Relaxed surfaces of Sc2CoSbMgI4 (P3m1)

Miller indices refer to the conventional cell with roughly a = 4.2 Å, c = 17.0 Å. A slab's termination, or an adsorbate's site, needn't be the most stable one. Unless it was free, the lattice is the bulk crystal's, which may come from another functional.

A (0001) slab (1 Co, 4 I, 1 Mg, 1 Sb and 2 Sc atoms), relaxed in r2SCAN+rVV10 with the first 2 atoms held:
9
Lattice="4.2345 0 0 -2.1173 3.6672 0 0 0 28.5641" pbc="T T F"
I 0 0 14.223
Sc 0 2.445 15.972
I 2.117 1.222 7.434
Mg 0 0 9.075
I 0 2.445 10.72
Co 0 0 16.972
Sb 2.117 1.222 17.66
Sc 0 0 19.357
I 0 2.445 21.116

A (11-20) slab (6 Co, 24 I, 6 Mg, 6 Sb and 12 Sc atoms), relaxed in r2SCAN+rVV10 with the first 18 atoms held:
54
Lattice="7.3344 0 0 0 17.1347 0 0 0 25.4863" pbc="T T F"
I 3.667 1.772 11.685
Sc 6.112 3.521 11.685
Co 3.667 4.521 11.685
Sb 1.222 5.21 11.685
Sc 3.667 6.906 11.685
I 6.112 8.663 11.685
I 1.222 12.134 11.685
Mg 3.667 13.771 11.685
I 6.112 15.417 11.685
I 0 1.772 13.802
Sc 2.445 3.521 13.802
Co 0 4.521 13.802
Sb 4.89 5.21 13.802
Sc 0 6.906 13.802
I 2.445 8.663 13.802
I 4.89 12.134 13.802
Mg 0 13.771 13.802
I 2.445 15.417 13.802
I 3.846 2.002 6.885
I 5.824 8.441 7.244
Sb 1.161 5.217 7.261
I 1.465 12.336 7.357
I 5.882 15.216 7.382
Sc 6.124 3.638 7.53
Co 3.626 4.481 7.61
Sc 3.481 6.838 7.76
Mg 3.673 13.768 8.029
Sc 7.323 6.932 9.424
I 0.018 1.791 9.464
Sc 2.464 3.572 9.486
Mg 0.002 13.764 9.46
Co 7.319 4.549 9.555
Sb 4.907 5.227 9.622
I 2.352 8.736 9.646
I 4.976 12 9.722
I 2.36 15.546 9.715
I 6.019 8.736 15.841
I 1.309 12 15.764
I 6.027 15.546 15.771
Co 3.651 4.549 15.931
Sb 1.24 5.227 15.864
I 3.686 1.791 16.022
Sc 6.131 3.572 16
Mg 3.669 13.764 16.026
Sc 3.656 6.932 16.063
Mg 0.006 13.768 17.457
Sc 7.148 6.838 17.726
Co 7.293 4.481 17.877
Sc 2.457 3.638 17.956
I 5.132 12.336 18.129
I 2.215 15.216 18.104
Sb 4.828 5.217 18.226
I 2.157 8.441 18.242
I 0.179 2.002 18.601

A (0001) slab (1 Co, 4 I, 1 Mg, 1 Sb and 2 Sc atoms), relaxed in r2SCAN+rVV10 with the first 2 atoms held:
9
Lattice="4.2345 0 0 -2.1173 3.6672 0 0 0 28.5448" pbc="T T F"
Sc 0 0 12.583
I 0 2.445 14.341
I 0 0 7.446
Sc 0 2.445 9.199
Co 0 0 10.202
Sb 2.117 1.222 10.887
I 2.117 1.222 17.831
Mg 0 0 19.474
I 0 2.445 21.115

A (10-17) slab (6 Co, 24 I, 6 Mg, 6 Sb and 12 Sc atoms), relaxed in r2SCAN+rVV10 with the first 33 atoms held:
54
Lattice="4.2345 0 0 2.1173 30.8637 0 0 0 31.6941" pbc="T T F"
I 4.235 10.497 11.726
Sc 4.235 13.501 11.823
Sb 4.235 16.472 11.871
Co 2.117 15.073 11.977
I 2.117 1.442 13.574
I 4.235 26.416 13.558
Mg 4.235 29.359 13.563
I 2.117 7.446 13.762
Sc 2.117 10.451 13.859
Sb 2.117 13.422 13.907
Co 4.235 12.023 14.013
Sc 2.117 16.397 13.96
I 2.117 19.406 14.064
I 2.117 23.366 15.594
Mg 2.117 26.309 15.599
I 2.117 29.256 15.61
I 4.235 4.396 15.798
Sc 4.235 7.401 15.895
Sb 4.235 10.372 15.943
Co 2.117 8.973 16.049
Sc 4.235 13.346 15.996
I 4.235 16.356 16.1
I 4.235 20.316 17.63
Mg 4.235 23.258 17.635
I 4.235 26.205 17.646
I 2.117 1.346 17.834
Sc 2.117 4.35 17.931
Sb 2.117 7.321 17.979
Sc 2.117 10.296 18.032
Co 4.235 5.922 18.085
I 2.117 13.306 18.136
Mg 2.117 20.208 19.67
I 2.117 23.155 19.682
I 4.235 16.639 7.689
I 4.235 5.052 7.766
I 2.117 1.49 9.477
Mg 2.117 4.322 9.46
I 2.117 13.531 9.71
Sc 2.117 16.551 9.688
Sb 2.117 19.49 9.926
Co 4.235 18.186 9.962
Mg 4.235 1.5 11.545
I 2.117 29.421 11.537
I 4.235 4.408 11.597
Sc 4.235 19.411 11.935
Sb 4.235 4.305 20.009
Sc 4.235 1.485 20.136
Co 2.117 2.839 20.078
Sc 4.235 7.228 20.096
I 4.235 10.24 20.185
I 4.235 19.472 21.376
Sc 2.117 3.947 22.106
I 2.117 7.028 22.24
I 4.235 3.11 23.926

A (01-13) slab (4 Co, 16 I, 4 Mg, 4 Sb and 8 Sc atoms), relaxed in r2SCAN+rVV10 with the first 10 atoms held:
36
Lattice="4.2345 0 0 -2.1173 20.3625 0 0 0 27.0718" pbc="T T F"
Co 0 7.767 12.136
I 2.117 17.475 13.167
Mg 0 19.514 13.31
I 0 1.196 13.45
I 0 5.454 13.622
Sc 2.117 7.586 13.705
Sb 0 9.667 13.822
Sc 2.117 11.755 13.934
I 0 13.894 14.013
Co 2.117 9.748 15.222
I 0 1.706 7.216
Sb 0 5.759 7.482
Sc 2.117 3.708 7.58
I 0 9.948 7.8
Sc 2.117 7.781 7.859
Co 2.117 5.755 9.038
I 0 15.805 9.672
Mg 2.117 17.544 10.357
I 0 19.66 10.36
I 2.117 3.446 10.507
Sc 0 5.591 10.567
Sb 2.117 7.672 10.752
Sc 0 9.78 10.844
I 2.117 11.918 10.92
I 0 19.368 16.229
Mg 0 1.025 16.358
I 2.117 3.115 16.367
I 2.117 7.502 16.811
Sc 0 9.651 16.771
Sc 0 13.694 16.932
Sb 2.117 11.646 16.969
I 2.117 15.611 17.63
Co 0 11.786 18.134
Mg 2.117 3.127 19.167
I 0 0.998 19.272
I 0 4.864 19.844
